Relaxed structures from a DFT study of amorphous Rh20Al80; melt-quenched

They can include metastable forms, forms that only their symmetry keeps from distorting, and reference structures, such as a clean host or a free molecule. Many lattices were held, and may come from another functional. Learned potentials proposed many of the starting structures, and made any amorphous part.

A cell of the glass (112 Al and 28 Rh atoms), relaxed in PBEsol with its volume free:
140
Lattice="13.0572 0 0 0 13.0572 0 0 0 13.0572" pbc="T T T"
Rh 5.368 1.905 0.103
Al 10.662 6.053 0.172
Rh 5.599 10.475 0.18
Al 8.172 10.749 0.192
Al 7.912 6.725 0.277
Rh 1.601 0.238 0.511
Al 8.136 2.206 0.595
Al 3.963 12.457 0.555
Al 6.092 4.547 0.874
Al 6.57 12.907 0.91
Al 12.294 8.293 0.988
Al 0.041 2.054 1.118
Al 0.188 4.787 1.064
Al 5.724 8.126 1.122
Al 3.081 2.228 1.233
Al 10.543 10.395 1.253
Al 12.354 12.429 1.28
Rh 10.678 1.368 1.484
Al 2.051 7.514 1.456
Al 1.412 10.414 1.572
Al 3.247 4.933 1.801
Al 9.03 4.599 1.905
Al 8.612 8.567 1.976
Al 9.098 12.586 2.057
Al 4.154 10.052 2.296
Al 5.87 2.33 2.524
Al 6.753 10.611 2.583
Al 11.409 6.106 2.724
Al 7.028 6.551 2.792
Al 1.679 0.562 2.925
Rh 1.33 3.308 2.854
Rh 10.879 8.605 2.954
Al 11.724 3.187 3.077
Al 9.069 2.079 3.238
Al 4.682 12.712 3.223
Rh 5.338 4.879 3.29
Al 0.961 5.657 3.328
Rh 7.107 0.233 3.428
Al 12.347 10.729 3.415
Al 4.421 7.302 3.453
Rh 2.363 8.761 3.579
Al 11.535 0.401 3.713
Al 0.043 8.069 3.831
Al 9.437 10.509 3.806
Al 3.578 2.826 3.973
Al 7.426 3.972 4.166
Rh 9.961 4.504 4.202
Al 9.395 6.996 4.249
Al 2.635 11.144 4.202
Al 7.295 8.641 4.71
Rh 4.994 9.656 4.74
Al 0.42 1.968 4.839
Rh 3.054 0.437 4.959
Al 9.121 12.998 4.994
Al 6.748 11.52 5.071
Al 5.518 1.213 5.307
Al 0.627 12.466 5.294
Al 4.046 5.066 5.394
Al 1.996 6.805 5.385
Al 11.178 9.043 5.411
Al 1.623 4.146 5.51
Al 11.757 5.669 5.507
Al 6.503 5.985 5.501
Rh 8.025 2.061 5.581
Rh 0.505 10.014 5.572
Rh 11.148 11.713 5.599
Al 10.588 2.534 5.782
Al 2.787 9.275 6.077
Al 8.835 5.036 6.409
Al 4.738 7.72 6.407
Al 4.282 11.735 6.366
Al 9.07 10.505 6.482
Rh 3.746 2.84 6.571
Al 6.185 3.329 6.833
Al 9.344 7.854 6.772
Al 6.481 9.832 7.022
Al 0.24 8.078 7.072
Al 2.14 0.979 7.188
Al 13.01 3.043 7.275
Rh 0.382 5.581 7.277
Al 7.235 0.329 7.368
Al 12.478 0.251 7.43
Al 11.996 10.5 7.61
Al 1.686 11.136 7.623
Rh 4.996 5.528 7.654
Al 9.904 12.838 7.692
Al 8.714 2.576 7.884
Al 6.949 7.27 7.927
Al 2.678 6.733 7.988
Al 11.024 4.617 8.086
Al 4.745 1.22 8.203
Rh 11.028 2.079 8.34
Al 2.276 3.991 8.264
Al 3.812 9.511 8.485
Rh 9.179 6.326 8.675
Al 11.439 7.288 8.732
Rh 8.16 11.254 8.656
Al 5.621 11.759 8.748
Al 7.184 4.721 8.843
Rh 6.762 2.27 9.364
Al 4.696 3.707 9.387
Rh 6.105 9.326 9.37
Al 0.927 1.502 9.452
Al 8.61 8.757 9.556
Al 3.021 12.692 9.571
Al 0.577 5.706 9.706
Al 0.053 11.888 9.749
Al 5.128 6.995 9.788
Al 12.978 9.167 9.783
Rh 2.083 10.378 10.027
Al 8.107 0.245 10.094
Al 10.31 10.816 10.054
Al 10.959 0.443 10.188
Rh 3.16 5.542 10.281
Al 11.998 2.964 10.409
Al 2.437 7.971 10.468
Al 9.119 2.651 10.612
Al 10.307 5.251 10.674
Al 7.777 6.264 10.818
Al 5.541 0.59 11.017
Al 4.442 10.724 10.955
Al 7.065 11.113 10.979
Al 1.57 3.545 11.074
Al 6.578 3.402 11.518
Al 12.224 7.351 11.481
Al 2.96 1.308 11.714
Al 6.522 8.535 11.687
Rh 12.547 4.852 11.815
Al 12.915 0.605 11.859
Al 12.036 10.488 12.138
Al 1.68 11.407 12.121
Al 9.673 8.669 12.165
Al 3.932 3.885 12.262
Al 1.619 6.167 12.263
Al 4.505 6.441 12.425
Al 9.75 0.08 12.509
Rh 8.619 4.484 12.521
Rh 1.04 8.892 12.479
Al 3.52 9.073 12.801
Al 10.828 3.194 12.868

A cell of the glass (112 Al and 28 Rh atoms), relaxed in PBEsol with its volume free:
140
Lattice="13.0409 0 0 0 13.0409 0 0 0 13.0409" pbc="T T T"
Al 1.563 2.352 0.011
Al 6.851 5.733 0.28
Al 3.812 11.253 0.504
Al 6.136 9.327 0.661
Al 8.687 10.061 0.837
Al 6.54 1.534 0.916
Al 4.7 3.955 0.936
Al 4.44 6.85 0.888
Al 10.674 5.729 0.956
Al 12.612 13.022 1.044
Al 11.619 10.439 1.157
Al 11.473 2.834 1.306
Rh 10.423 8.211 1.31
Rh 9.026 1.957 1.373
Al 1.835 4.558 1.496
Al 1.8 7.317 1.648
Al 9.528 12.5 1.582
Al 2.339 0.052 1.653
Rh 3.067 2.445 2.159
Al 8.088 7.298 2.209
Al 7.605 3.865 2.277
Al 3.462 9.31 2.298
Al 6.074 11.764 2.261
Al 0.626 1.94 2.494
Rh 5.908 5.614 2.501
Al 0.94 11.019 2.599
Al 12.538 8.037 2.653
Al 12.606 5.063 2.799
Rh 7.386 9.749 2.979
Al 5.619 8.06 3.087
Rh 11.572 11.931 3.101
Al 4.855 0.923 3.187
Al 3.535 5.746 3.203
Al 9.923 9.858 3.322
Rh 3.565 11.622 3.285
Al 7.522 1.051 3.371
Al 10.078 3.968 3.373
Al 10.383 1.147 3.476
Al 10.396 6.716 3.52
Al 4.963 3.558 3.805
Rh 1.508 8.94 3.858
Rh 8.299 5.516 4.121
Al 2.377 0.728 4.179
Rh 12.249 2.959 4.17
Al 1.815 3.708 4.189
Al 1.178 6.479 4.454
Al 12.868 0.406 4.627
Al 12.355 10.094 4.648
Al 5.33 10.285 4.572
Al 7.923 11.368 4.848
Al 5.746 6.166 4.886
Al 8.271 8.032 4.902
Al 3.557 7.865 5.049
Al 7.974 3.228 5.204
Rh 5.924 1.898 5.419
Al 2.114 11.128 5.355
Al 10.532 12.076 5.431
Rh 8.747 0.775 5.452
Rh 3.395 5.126 5.631
Al 4.496 12.738 5.59
Al 12.223 4.814 5.818
Al 11.573 7.542 5.84
Al 10.612 2.347 5.902
Rh 10.104 9.614 5.886
Al 3.529 2.45 6.059
Al 9.563 5.361 6.167
Al 1.126 8.668 6.225
Al 0.574 2.449 6.414
Rh 2.026 0.311 6.614
Al 5.733 4.253 6.568
Al 6.178 8.571 6.589
Rh 7.247 6.414 6.804
Al 6.895 0.054 6.86
Al 1.271 6.055 7.041
Rh 5.747 10.906 7.054
Al 12.692 12.495 7.151
Al 3.607 9.363 7.277
Al 4.44 6.59 7.457
Al 9.303 7.932 7.535
Al 12.062 9.829 7.549
Al 8.243 10.69 7.486
Al 9.769 0.388 7.695
Rh 1.486 10.641 7.921
Al 5.631 2.202 8.011
Al 3.729 11.987 8.045
Al 2.811 4.254 8.058
Al 10.371 3.569 8.205
Rh 13.019 4.184 8.233
Al 11.431 6.121 8.267
Al 3.111 1.65 8.58
Al 12.201 1.718 8.578
Al 8.744 5.55 8.713
Al 1.153 8.171 8.688
Al 7.109 7.452 9.107
Al 7.639 1.178 9.239
Al 5.385 9.299 9.183
Al 1.313 12.825 9.219
Al 5.843 4.835 9.267
Al 10.096 9.956 9.264
Al 6.229 11.836 9.505
Rh 8.759 11.992 9.606
Al 11.303 12.354 9.678
Rh 9.997 1.552 9.952
Al 3.477 6.829 9.963
Al 2.879 9.806 10.047
Al 0.452 5.77 10.148
Al 11.912 7.938 10.091
Al 1.108 3.232 10.196
Rh 9.411 7.777 10.19
Al 0.161 10.338 10.184
Al 8.592 3.475 10.291
Al 5.181 1.326 10.45
Al 11.497 3.402 10.733
Al 3.66 3.588 10.677
Al 3.805 12.198 10.802
Rh 2.425 1.305 10.989
Rh 7.571 5.614 10.966
Al 7.803 9.899 10.985
Rh 1.3 7.986 11.123
Al 12.861 1 11.176
Al 10.357 5.702 11.226
Al 5.846 7.698 11.47
Rh 5.174 10.207 11.502
Al 6.255 3.405 11.779
Rh 4.764 5.478 11.779
Al 8.121 1.099 11.888
Al 10.69 9.277 12.016
Al 9.542 11.744 11.975
Rh 12.099 11.669 11.978
Al 2.299 5.804 12.201
Al 1.557 12.316 12.257
Al 10.621 1.116 12.488
Al 3.282 8.753 12.548
Al 6.204 12.269 12.529
Al 8.627 7.544 12.553
Al 12.851 4.551 12.771
Al 8.989 4.021 12.92
Al 0.843 9.878 12.887
Al 4.055 1.188 13.013
Al 12.621 7.332 12.992

A cell of the glass (112 Al and 28 Rh atoms), relaxed in PBEsol with its volume free:
140
Lattice="13.0869 0 0 0 13.0869 0 0 0 13.0869" pbc="T T T"
Al 4.76 4.143 0.187
Rh 2.176 7.319 0.188
Al 2.604 11.336 0.154
Al 9.279 5.918 0.256
Rh 9.3 12.711 0.317
Al 6.924 12.148 0.438
Al 0.373 3.246 0.513
Al 12.91 6.599 0.712
Al 7.356 4.065 0.796
Rh 11.4 4.561 0.82
Al 6.464 6.763 0.828
Al 0.832 0.58 0.908
Al 5.725 1.711 0.875
Al 11.091 1.709 0.865
Rh 2.834 2.572 0.856
Al 3.946 8.767 1.321
Rh 0.473 11.173 1.43
Al 11.518 9.307 1.56
Al 8.974 10.673 1.642
Al 4.734 11.361 1.641
Al 6.575 9.391 1.772
Al 11.278 12.144 1.772
Al 3.362 6.022 1.939
Al 3.481 0.648 2.122
Al 9.62 3.523 2.201
Al 0.993 8.597 2.184
Al 8.842 0.888 2.346
Al 8.91 8.124 2.292
Rh 5.758 4.973 2.531
Al 10.819 6.143 2.61
Al 1.451 2.479 2.974
Al 3.958 3.444 2.978
Al 12.701 4.355 2.983
Al 2.465 10.606 3.001
Al 6.021 0.139 3.051
Al 7.994 5.616 3.171
Al 6.803 2.79 3.422
Al 5.62 7.299 3.387
Al 12.039 1.344 3.46
Al 1.308 12.865 3.588
Al 12.651 10.778 3.713
Rh 10.192 10.051 3.761
Al 11.879 8.16 4.115
Al 3.127 8.287 4.082
Al 5.286 10.227 4.054
Rh 3.88 12.368 4.108
Al 1.21 6.486 4.34
Rh 7.332 8.917 4.258
Rh 3.681 5.908 4.378
Rh 9.493 7.123 4.448
Al 8.013 11.259 4.52
Al 10.41 12.478 4.453
Rh 7.867 0.644 4.556
Al 9.683 2.199 4.753
Rh 0.977 9.149 4.937
Al 4.303 1.733 5.022
Rh 12.013 5.834 4.977
Al 9.746 4.747 5.063
Al 2.421 3.836 5.202
Al 5.861 4.837 5.152
Al 12.078 3.262 5.36
Al 1.029 1.539 5.611
Al 3.43 10.495 5.784
Al 5.908 12.603 5.831
Al 4.945 7.958 5.971
Al 9.209 9.118 5.968
Al 7.513 6.898 6.053
Al 11.499 10.362 6.124
Al 6.956 2.427 6.281
Al 0.835 11.388 6.306
Al 9.011 0.167 6.64
Al 3.131 13.028 6.613
Al 6.59 10.04 6.703
Al 11.737 0.007 6.8
Al 0.527 5.199 6.764
Al 3.202 5.952 6.849
Al 10.396 6.769 6.848
Al 12.815 7.872 6.802
Al 2.244 8.651 7.101
Al 4.563 3.616 7.325
Al 8.5 4.426 7.433
Rh 11.144 4.439 7.364
Rh 5.113 1.222 7.544
Rh 0.924 0.411 7.821
Al 10.312 2.272 7.88
Al 0.04 2.777 7.932
Rh 10.644 9.05 8.034
Al 8.764 10.932 8.048
Al 6.142 5.619 8.082
Rh 2.59 11.027 8.107
Rh 6.031 8.018 8.204
Al 4.961 11.978 8.399
Al 2.797 1.935 8.521
Rh 1.47 6.793 8.572
Al 8.509 7.562 8.632
Al 7.173 0.605 8.825
Rh 6.723 3.346 8.87
Rh 9.592 0.199 9.028
Al 4.227 9.478 9.026
Al 11.087 11.352 9.094
Al 2.41 4.529 9.17
Al 12.716 5.11 9.251
Al 3.957 6.906 9.448
Al 0.594 11.596 9.404
Al 12.108 0.917 9.511
Al 12.083 7.701 9.54
Al 6.778 10.068 9.549
Al 10.058 4.977 9.589
Al 1.434 9.132 9.644
Al 5.059 1.683 10.039
Al 8.663 2.42 10.21
Al 9.586 9.36 10.323
Al 4.911 4.489 10.447
Al 1.571 0.761 10.635
Al 3.119 11.555 10.61
Al 6.658 7.498 10.676
Rh 12.255 9.945 10.674
Al 0.61 3.37 10.88
Al 7.628 4.92 10.878
Al 8.403 11.917 10.912
Rh 3.079 2.801 11.017
Al 1.124 6.683 11.081
Rh 9.179 6.925 11.055
Al 5.741 12.213 11.081
Al 10.419 0.504 11.426
Al 11.572 5.706 11.626
Al 10.826 3.23 11.704
Al 3.269 9.026 11.689
Rh 6.432 2.923 11.78
Rh 12.636 1.424 11.959
Al 12.949 11.98 12.08
Al 4.434 6.663 12.184
Al 11.171 8.188 12.227
Al 5.815 9.661 12.214
Al 3.752 0.709 12.354
Al 10.489 10.767 12.386
Al 2.327 4.8 12.627
Al 0.66 9.342 12.618
Al 8.355 1.814 12.826
Al 8.342 8.625 12.767
